Relaxed structures: F-43m GaN(100) on P42/mnm MgTa2O6(100)

4 cells of GaN(100) on 1 of MgTa2O6(100), with [010] along [010]; the film is strained by +4.7% and +2.0% in the plane and −3.6% along its normal. The learned potential PET-MAD placed the film on the substrate, for up to three pairs of terminations. DFT then relaxed up to 6 Å on each side of the interface, with the rest of the substrate held and the rest of the film rigid, and the same atoms of each slab alone.

The interface (36 Ga, 8 Mg, 36 N, 48 O and 16 Ta atoms), relaxed in r2SCAN+rVV10:
144
Lattice="4.7057 0 0 0 9.1756 0 0 0 51.84" pbc="T T F"
O 2.829 2.908 6.633
O 2.824 6.266 6.629
O 3.132 0 6.766
Mg 2.354 4.588 7.608
Ta 2.459 1.528 7.738
Ta 2.459 7.645 7.736
O 1.206 9.173 8.354
O 1.237 2.949 8.592
O 1.24 6.227 8.597
O 3.691 1.589 9.147
O 3.692 7.586 9.145
O 3.742 4.588 9.179
Mg 0.037 -0.001 10.023
Ta 0.013 3.071 10.055
Ta 0.014 6.106 10.056
O 0.9 4.588 10.944
O 0.942 1.605 10.988
O 0.941 7.571 10.989
O 3.244 0 11.511
O 3.284 2.977 11.463
O 3.283 6.199 11.463
Ta 2.353 1.539 12.408
Mg 2.353 4.588 12.408
Ta 2.353 7.637 12.408
O 1.456 0 13.305
O 1.403 2.984 13.358
O 1.403 6.192 13.358
O 3.756 1.604 13.811
O 3.756 7.571 13.811
O 3.809 4.588 13.864
Mg 0 0 14.761
Ta 0 3.049 14.761
Ta 0 6.127 14.761
O 0.95 1.604 15.711
O 0.897 4.588 15.658
O 0.95 7.571 15.711
O 3.25 0 16.217
O 3.303 2.984 16.164
O 3.303 6.192 16.164
Ta 2.353 1.539 17.114
Mg 2.353 4.588 17.114
Ta 2.353 7.637 17.114
O 1.456 0 18.011
O 1.403 2.984 18.064
O 1.403 6.192 18.064
O 3.756 1.604 18.517
O 3.756 7.571 18.517
O 3.809 4.588 18.57
Mg 0 0 19.467
Ta 0 3.049 19.467
Ta 0 6.127 19.467
O 0.965 1.594 20.391
O 0.903 4.577 20.37
O 0.958 7.542 20.421
O 3.282 0.002 20.918
O 3.349 2.997 20.912
O 3.307 6.135 20.885
Ta 2.339 1.534 21.75
Ta 2.357 7.566 21.835
Mg 2.341 4.572 21.941
O 1.504 9.166 22.628
O 1.475 2.931 22.832
O 1.489 6.242 22.928
O 3.779 1.495 23.234
O 3.82 7.617 23.165
O 3.937 4.578 23.481
Mg 0.183 9.148 23.975
Ta 4.597 2.834 24.232
Ta 4.522 6.239 24.353
O 1.018 1.444 25.086
O 0.772 7.79 25.23
N 3.398 2.737 25.726
O 0.798 4.727 25.694
N 3.293 6.549 25.762
Ga 2.168 1.564 26.547
Ga 4.317 7.865 26.735
Ga 2.014 5.741 26.794
Ga 4.426 3.685 26.96
N 3.233 0.121 27.615
N 0.944 2.451 27.856
N 0.877 6.924 27.899
N 3.205 4.72 28.004
Ga 4.432 1.236 28.817
Ga 2.063 8.162 28.837
Ga 2.07 3.529 29.014
Ga 4.407 5.861 29.023
N 0.889 0.113 29.942
N 3.272 2.349 29.993
N 3.223 7.051 30.005
N 0.883 4.69 30.056
Ga 2.063 1.24 31.062
Ga 4.412 3.527 31.087
Ga 2.069 5.863 31.082
Ga 4.428 8.16 31.067
N 3.243 0.11 32.153
N 0.89 2.404 32.153
N 3.243 4.697 32.153
N 0.89 6.991 32.153
Ga 4.42 1.257 33.236
Ga 2.067 3.55 33.236
Ga 4.42 5.844 33.236
Ga 2.067 8.138 33.236
N 0.89 0.11 34.32
N 3.243 2.404 34.32
N 0.89 4.697 34.32
N 3.243 6.991 34.32
Ga 2.067 1.257 35.403
Ga 4.42 3.55 35.403
Ga 2.067 5.844 35.403
Ga 4.42 8.138 35.403
N 3.243 0.11 36.486
N 0.89 2.404 36.486
N 3.243 4.697 36.486
N 0.89 6.991 36.486
Ga 4.42 1.257 37.57
Ga 2.067 3.55 37.57
Ga 4.42 5.844 37.57
Ga 2.067 8.138 37.57
N 0.89 0.11 38.653
N 3.243 2.404 38.653
N 0.89 4.697 38.653
N 3.243 6.991 38.653
Ga 2.067 1.257 39.737
Ga 4.42 3.55 39.737
Ga 2.067 5.844 39.737
Ga 4.42 8.138 39.737
N 3.244 0.11 40.834
N 0.891 2.404 40.816
N 3.244 4.698 40.834
N 0.891 6.991 40.816
Ga 4.434 1.273 41.893
Ga 2.051 3.536 41.893
Ga 4.434 5.861 41.893
Ga 2.051 8.124 41.893
N 0.889 0.109 42.995
N 3.241 2.405 42.98
N 0.889 4.697 42.995
N 3.241 6.993 42.98
Ga 2.276 1.049 44.034
Ga 4.207 3.759 44.039
Ga 2.276 5.636 44.034
Ga 4.207 8.346 44.039
N 3.25 0.122 45.227
N 3.25 4.71 45.227

The strained slab of F-43m GaN(100) alone (36 Ga and 36 N atoms), relaxed in r2SCAN+rVV10:
72
Lattice="4.7057 0 0 0 9.1756 0 0 0 33.6" pbc="T T F"
N 3.184 2.455 6.975
N 3.186 7.043 6.975
Ga 2.275 1.47 8.161
Ga 4.191 3.34 8.162
Ga 2.276 6.058 8.161
Ga 4.192 7.928 8.162
N 3.235 0.117 9.234
N 0.874 2.404 9.215
N 3.235 4.705 9.235
N 0.875 6.991 9.215
Ga 4.42 1.248 10.31
Ga 2.04 3.568 10.302
Ga 4.42 5.836 10.31
Ga 2.04 8.156 10.302
N 0.878 0.113 11.395
N 3.229 2.409 11.383
N 0.878 4.701 11.395
N 3.228 6.997 11.383
Ga 2.058 1.266 12.463
Ga 4.401 3.551 12.463
Ga 2.058 5.854 12.463
Ga 4.401 8.139 12.463
N 3.229 0.114 13.541
N 0.876 2.408 13.541
N 3.229 4.702 13.541
N 0.876 6.996 13.541
Ga 4.406 1.261 14.624
Ga 2.053 3.555 14.624
Ga 4.406 5.849 14.624
Ga 2.053 8.143 14.624
N 0.876 0.114 15.708
N 3.229 2.408 15.708
N 0.876 4.702 15.708
N 3.229 6.996 15.708
Ga 2.053 1.261 16.791
Ga 4.406 3.555 16.791
Ga 2.053 5.849 16.791
Ga 4.406 8.143 16.791
N 3.229 0.114 17.875
N 0.876 2.408 17.875
N 3.229 4.702 17.875
N 0.876 6.996 17.875
Ga 4.406 1.261 18.958
Ga 2.053 3.555 18.958
Ga 4.406 5.849 18.958
Ga 2.053 8.143 18.958
N 0.876 0.114 20.042
N 3.229 2.408 20.042
N 0.876 4.702 20.042
N 3.229 6.996 20.042
Ga 2.053 1.261 21.125
Ga 4.406 3.555 21.125
Ga 2.053 5.849 21.125
Ga 4.406 8.143 21.125
N 3.23 0.115 22.223
N 0.877 2.408 22.205
N 3.23 4.702 22.223
N 0.877 6.996 22.205
Ga 4.42 1.278 23.282
Ga 2.038 3.541 23.281
Ga 4.42 5.866 23.282
Ga 2.038 8.129 23.281
N 0.875 0.114 24.383
N 3.227 2.409 24.369
N 0.875 4.701 24.383
N 3.227 6.997 24.369
Ga 2.262 1.053 25.422
Ga 4.193 3.763 25.428
Ga 2.262 5.641 25.422
Ga 4.193 8.351 25.428
N 3.237 0.127 26.615
N 3.237 4.714 26.615
